Relaxed surfaces of Cu3TiS4 (I-42m)

Miller indices refer to the conventional cell with roughly a = 5.2 Å, c = 10.5 Å. A slab's termination, or an adsorbate's site, needn't be the most stable one. Unless it was free, the lattice is the bulk crystal's, which may come from another functional.

A (001) slab (6 Cu, 8 S and 2 Ti atoms), relaxed in r2SCAN+rVV10:
16
Lattice="5.2545 0 0 0 5.2545 0 0 0 25.2383" pbc="T T F"
S 3.779 1.259 8.638
S 1.475 3.995 8.638
Cu 0 2.627 9.445
Cu 0 0 9.856
Ti 2.627 2.627 9.998
S 1.266 1.287 11.306
S 3.988 3.968 11.306
Cu 2.627 0 12.609
Cu 0 2.627 12.629
S 3.893 1.34 13.933
S 1.361 3.914 13.933
Ti 0 0 15.24
Cu 2.627 2.627 15.382
Cu 2.627 0 15.793
S 1.152 1.368 16.6
S 4.103 3.887 16.6

A (213) slab (18 Cu, 24 S and 6 Ti atoms, net moment 2.9 μB), relaxed in r2SCAN+rVV10 with the first 18 atoms held:
48
Lattice="6.4474 0 0 2.1412 11.5527 0 0 0 26.1798" pbc="T T F"
Cu 7.53 8.164 11.017
S 1.083 0.391 11.256
Cu 4.306 9.956 11.505
S 4.321 2.189 11.748
Cu 5.389 0.196 11.994
S 1.083 3.987 12.236
Ti 2.165 1.989 12.482
S 4.314 5.771 12.734
Cu 5.389 3.781 12.97
S 7.531 7.561 13.209
Cu 2.165 5.573 13.459
S 4.321 9.358 13.701
Cu 5.389 7.366 13.947
S 7.531 11.157 14.189
Ti 2.165 9.158 14.435
S 2.173 1.388 14.687
Cu 5.389 10.951 14.923
S 5.39 3.178 15.163
S 5.414 9.435 7.283
S 2.143 11.257 7.56
S 3.217 1.339 8.246
Cu 3.465 9.734 8.397
Ti 6.525 10.984 8.488
Cu 1.101 1.044 9.04
S 6.456 2.952 9.004
S 3.252 4.796 9.18
Cu 5.551 8.455 9.26
Cu 4.345 2.826 9.528
S 6.438 6.494 9.841
Cu 1.186 4.488 10.012
S 3.245 8.357 10.185
Ti 4.263 6.293 10.506
S 6.485 10.185 10.711
Cu 6.57 1.151 15.434
S 1.987 5.057 15.641
Cu 3.153 3.217 15.925
Cu 3.19 6.77 16.23
S 5.356 6.954 16.22
Ti 6.296 4.881 16.495
Cu 6.44 8.807 16.64
Ti 4.322 1.066 16.707
S 2.186 8.685 16.705
Cu 3.239 10.576 17.054
S 5.421 10.635 17.276
S 6.394 0.767 17.728
S 3.25 2.461 18.082
Cu 1.073 2.656 18.092
S 6.358 4.415 18.621

A (101) slab (18 Cu, 24 S and 6 Ti atoms), relaxed in r2SCAN+rVV10:
48
Lattice="5.2545 0 0 0 11.7756 0 0 0 28.8072" pbc="T T F"
S 1.124 4.336 7.834
S 3.706 10.092 7.785
Cu 5.176 11.325 8.749
S 4.002 6.697 8.971
Cu 4.966 8.726 8.993
S 1.584 0.851 9.127
Cu 2.305 3.021 9.051
Ti 5.245 4.909 9.622
Ti 2.614 10.666 9.693
S 4.075 3.012 10.33
S 1.411 8.818 10.371
Cu 0.062 1.15 10.826
Cu 2.769 6.994 10.8
S 1.37 5.351 11.467
S 3.98 11.21 11.471
Cu 2.657 3.564 12.011
Cu 0.023 9.417 12.061
S 1.346 1.793 12.628
S 3.968 7.652 12.651
Cu 2.653 0.041 13.234
Cu 0.07 5.916 13.241
S 3.985 4.149 13.785
S 1.342 10.042 13.808
Ti 0.028 2.366 14.399
Ti 2.655 8.264 14.409
S 3.969 0.588 14.999
S 1.357 6.48 15.022
Cu 2.697 4.714 15.566
Cu 0.025 10.588 15.573
S 1.341 2.977 16.156
S 3.973 8.836 16.179
Cu 2.65 1.213 16.746
Cu 0.03 7.065 16.796
S 3.997 5.279 17.34
S 1.353 11.195 17.336
Cu 0.142 3.635 18.008
Cu 2.689 9.479 17.982
S 4.038 1.812 18.436
S 1.448 7.617 18.477
Ti 5.242 11.739 19.114
Ti 2.618 5.72 19.185
S 4.211 9.778 19.681
Cu 2.339 1.904 19.815
S 1.375 3.932 19.836
Cu 4.932 7.608 19.757
Cu 2.549 11.08 20.059
S 1.079 0.537 21.023
S 3.751 6.294 20.973

A (110) slab (9 Cu, 12 S and 3 Ti atoms, net moment 0.8 μB), relaxed in r2SCAN+rVV10 with the first 8 atoms held:
24
Lattice="6.4474 0 0 -2.165 6.073 0 0 0 23.9947" pbc="T T F"
Cu 3.224 0 11.071
S 3.223 2.274 11.065
Cu -1.083 3.036 11.071
S -1.083 5.31 11.077
Cu 0 0 12.929
S -0.014 2.276 12.929
Ti 2.141 3.036 12.929
S 2.134 5.322 12.929
S 3.369 2.171 7.251
S -1.213 5.401 7.265
Cu 2.867 0.185 7.956
Cu 5.071 3.311 7.956
Cu 2.327 2.906 9.039
Ti 6.434 0.009 9.201
S 0.093 2.305 9.249
S 2.143 5.211 9.249
S 3.313 2.21 14.736
Cu -0.998 3.198 14.836
Cu 0.935 5.939 14.836
S -1.194 5.388 14.855
Ti 5.588 0.606 15.392
Cu 1.78 3.291 15.993
S -0.043 2.247 16.685
S 2.152 5.359 16.685
